Relaxed point defects in SSe8 (C2)

Each is one defect in a periodic cell, named by the atoms that it adds and removes. Nearby atoms may have rearranged, and its site needn't be the most stable one. Unless it was free, the lattice is the bulk crystal's, which may come from another functional.

One interstitial H atom (HS8Se64, charge +1), loosely relaxed in r2SCAN+rVV10:
73
Lattice="7.3937 -8.6937 0.0069 7.3937 8.6937 0.0069 -0.0685 0 14.8927" pbc="T T T"
S 7.387 0.918 0.034
S 3.77 3.092 0.021
S 11.078 3.078 0.043
S 7.412 5.188 0.008
S 7.178 -8.083 0.09
S 11.164 -1.308 0.052
Se 8.233 -4.8 1.562
Se 11.995 -2.674 1.621
Se 4.478 -2.545 1.551
Se 8.231 -0.423 1.591
Se 4.564 1.696 1.574
Se 11.866 1.76 1.635
Se 8.26 3.871 1.591
Se 0.899 -0.696 1.681
Se 2.842 1.689 3.23
Se 6.549 -4.779 3.254
Se 10.272 -2.652 3.27
Se 2.78 -2.553 3.256
Se 6.535 -0.458 3.268
Se 13.979 -0.534 3.334
Se 10.178 1.716 3.314
Se 6.558 3.853 3.278
Se 7.401 -3.303 4.935
Se 3.662 3.163 4.926
Se 7.405 -7.677 4.954
Se 11.101 -1.167 4.953
Se 3.672 -1.074 4.951
Se 7.355 1.031 4.966
Se 11.059 3.215 4.967
Se 7.414 5.309 4.974
Se 8.214 -4.783 6.613
Se 11.939 -2.658 6.615
Se 4.497 -2.582 6.596
Se 0.832 -0.45 6.63
Se 8.184 -0.438 6.642
Se 4.479 1.687 6.616
Se 11.899 1.738 6.626
Se 8.246 3.82 6.631
Se 6.504 -4.789 8.279
Se 2.806 -2.635 8.282
Se 10.241 -2.649 8.293
Se 6.473 -0.453 8.3
Se 13.875 -0.482 8.275
Se 2.783 1.715 8.299
Se 10.212 1.701 8.313
Se 6.499 3.799 8.26
Se 7.329 5.295 9.929
Se 7.271 -7.699 9.972
Se 7.329 -3.294 9.956
Se 3.621 -1.148 9.978
Se 11.051 -1.143 9.962
Se 7.316 1.036 9.988
Se 3.688 3.184 9.959
Se 11.057 3.191 9.998
Se 8.191 -4.759 11.619
Se 4.477 -2.63 11.637
Se 11.955 -2.623 11.623
Se 0.661 -0.553 11.598
Se 4.527 1.701 11.615
Se 8.191 3.855 11.622
Se 8.143 -0.44 11.669
Se 11.838 1.707 11.684
Se 13.665 -0.817 13.139
Se 6.524 -4.824 13.327
Se 2.757 -2.686 13.284
Se 10.251 -2.607 13.349
Se 2.836 1.827 13.31
Se 6.497 3.845 13.314
Se 6.461 -0.435 13.354
Se 10.146 1.718 13.365
H 0.862 0.877 14.286
S 3.548 -1.276 14.847
S 7.341 -3.444 14.894

One interstitial H atom (HS8Se64, charge -1), loosely relaxed in r2SCAN+rVV10:
73
Lattice="7.3937 -8.6937 0.0069 7.3937 8.6937 0.0069 -0.0685 0 14.8927" pbc="T T T"
S 3.773 -1.306 0.015
S 7.365 0.858 0.009
S 7.664 -7.784 0.125
Se 11.783 -2.652 1.479
Se 4.486 1.731 1.531
Se 8.314 -4.779 1.586
Se 4.604 -2.669 1.573
Se 0.975 -0.533 1.633
Se 8.166 -0.478 1.607
Se 11.867 1.777 1.593
Se 8.182 3.909 1.566
Se 13.99 -0.481 3.241
Se 6.483 3.904 3.244
Se 6.613 -4.821 3.269
Se 2.902 -2.725 3.252
Se 10.192 -2.702 3.264
Se 6.493 -0.421 3.311
Se 2.829 1.691 3.281
Se 10.183 1.712 3.281
Se 3.703 -1.224 4.93
Se 11.089 -1.181 4.9
Se 7.363 5.39 4.93
Se 7.401 -7.736 4.956
Se 7.422 -3.335 4.959
Se 7.376 1.054 4.971
Se 3.687 3.176 4.967
Se 11.081 3.165 4.964
Se 8.233 -4.838 6.626
Se 4.593 -2.69 6.586
Se 11.908 -2.631 6.596
Se 0.841 -0.53 6.606
Se 8.285 -0.448 6.581
Se 4.477 1.694 6.648
Se 11.924 1.672 6.611
Se 8.161 3.95 6.657
Se 6.517 -4.863 8.292
Se 2.924 -2.659 8.292
Se 10.205 -2.641 8.278
Se 6.599 -0.52 8.28
Se 13.921 -0.535 8.296
Se 2.733 1.636 8.291
Se 10.214 1.68 8.282
Se 6.511 4.02 8.352
Se 3.912 -1.224 9.934
Se 7.34 -7.826 10.042
Se 7.386 -3.439 10.006
Se 11.033 -1.157 9.976
Se 7.392 0.998 9.962
Se 3.575 3.134 9.958
Se 11.067 3.147 9.967
Se 7.441 5.563 10.036
Se 4.588 -2.696 11.639
Se 11.863 -2.619 11.649
Se 1.016 -0.557 11.565
Se 8.204 -0.488 11.633
Se 4.461 1.663 11.583
Se 8.197 3.973 11.641
Se 8.129 -5.001 11.657
Se 11.891 1.679 11.658
Se 2.686 1.38 13.143
Se 10.044 -2.878 13.197
Se 2.831 -2.602 13.31
Se 6.484 -0.494 13.314
Se 10.134 1.721 13.321
Se 6.485 3.901 13.3
Se 6.479 -4.909 13.375
Se 13.54 -0.238 13.785
S 10.61 -1.486 14.829
H 12.486 0.17 14.783
S 3.525 2.889 14.796
S 7.363 -3.499 14.89
S 10.944 3.079 14.892
S 7.296 5.253 14.887

One interstitial H atom (HS8Se64, atomic moments summing to 0.7 μB), loosely relaxed in r2SCAN+rVV10:
73
Lattice="7.3937 -8.6937 0.0069 7.3937 8.6937 0.0069 -0.0685 0 14.8927" pbc="T T T"
S 7.409 0.934 0.012
S 11.09 3.032 0.01
S 3.776 3.101 0.012
S 7.443 -7.822 0.411
Se 8.264 -4.627 1.56
Se 4.508 -2.603 1.565
Se 11.906 -2.628 1.581
Se 8.241 -0.432 1.561
Se 4.572 1.721 1.569
Se 11.885 1.704 1.601
Se 8.247 3.935 1.569
Se 0.936 -0.688 1.773
Se 6.569 -4.774 3.236
Se 2.85 1.704 3.222
Se 2.854 -2.691 3.293
Se 10.205 -2.605 3.27
Se 6.552 -0.453 3.252
Se 10.208 1.706 3.287
Se 6.572 3.902 3.274
Se 13.969 -0.557 3.351
Se 7.361 -3.292 4.944
Se 7.383 1.039 4.938
Se 3.665 3.195 4.907
Se 7.401 -7.706 4.968
Se 3.681 -1.156 4.954
Se 11.083 -1.143 4.959
Se 11.09 3.19 4.96
Se 7.43 5.337 4.996
Se 8.178 -4.796 6.598
Se 11.884 -2.652 6.611
Se 4.514 -2.616 6.638
Se 0.81 -0.478 6.642
Se 8.205 -0.436 6.616
Se 4.509 1.713 6.575
Se 11.934 1.705 6.621
Se 8.245 3.841 6.658
Se 10.14 -2.674 8.246
Se 2.802 1.666 8.238
Se 6.469 -4.798 8.265
Se 2.819 -2.624 8.323
Se 13.867 -0.471 8.285
Se 6.499 -0.449 8.285
Se 10.255 1.684 8.319
Se 6.499 3.856 8.29
Se 7.291 -7.631 9.911
Se 3.612 3.197 9.9
Se 7.301 -3.332 9.967
Se 10.989 -1.269 9.985
Se 3.674 -1.146 10
Se 7.357 1.031 9.97
Se 11.087 3.168 9.997
Se 7.311 5.356 9.967
Se 8.149 -4.823 11.624
Se 11.712 -2.844 11.621
Se 0.675 -0.428 11.604
Se 4.533 1.766 11.574
Se 8.192 3.897 11.633
Se 4.483 -2.637 11.671
Se 8.137 -0.461 11.655
Se 11.918 1.63 11.655
Se 13.667 -0.716 13.036
Se 6.495 -4.9 13.342
Se 10.068 -2.724 13.333
Se 2.749 -2.649 13.311
Se 6.446 -0.393 13.34
Se 10.202 1.679 13.318
Se 2.873 1.81 13.281
Se 6.507 3.88 13.321
H 1.029 0.777 14.438
S 7.25 -3.415 14.869
S 3.558 -1.283 14.894
S 11.008 -1.349 14.866
S 7.312 5.268 14.893
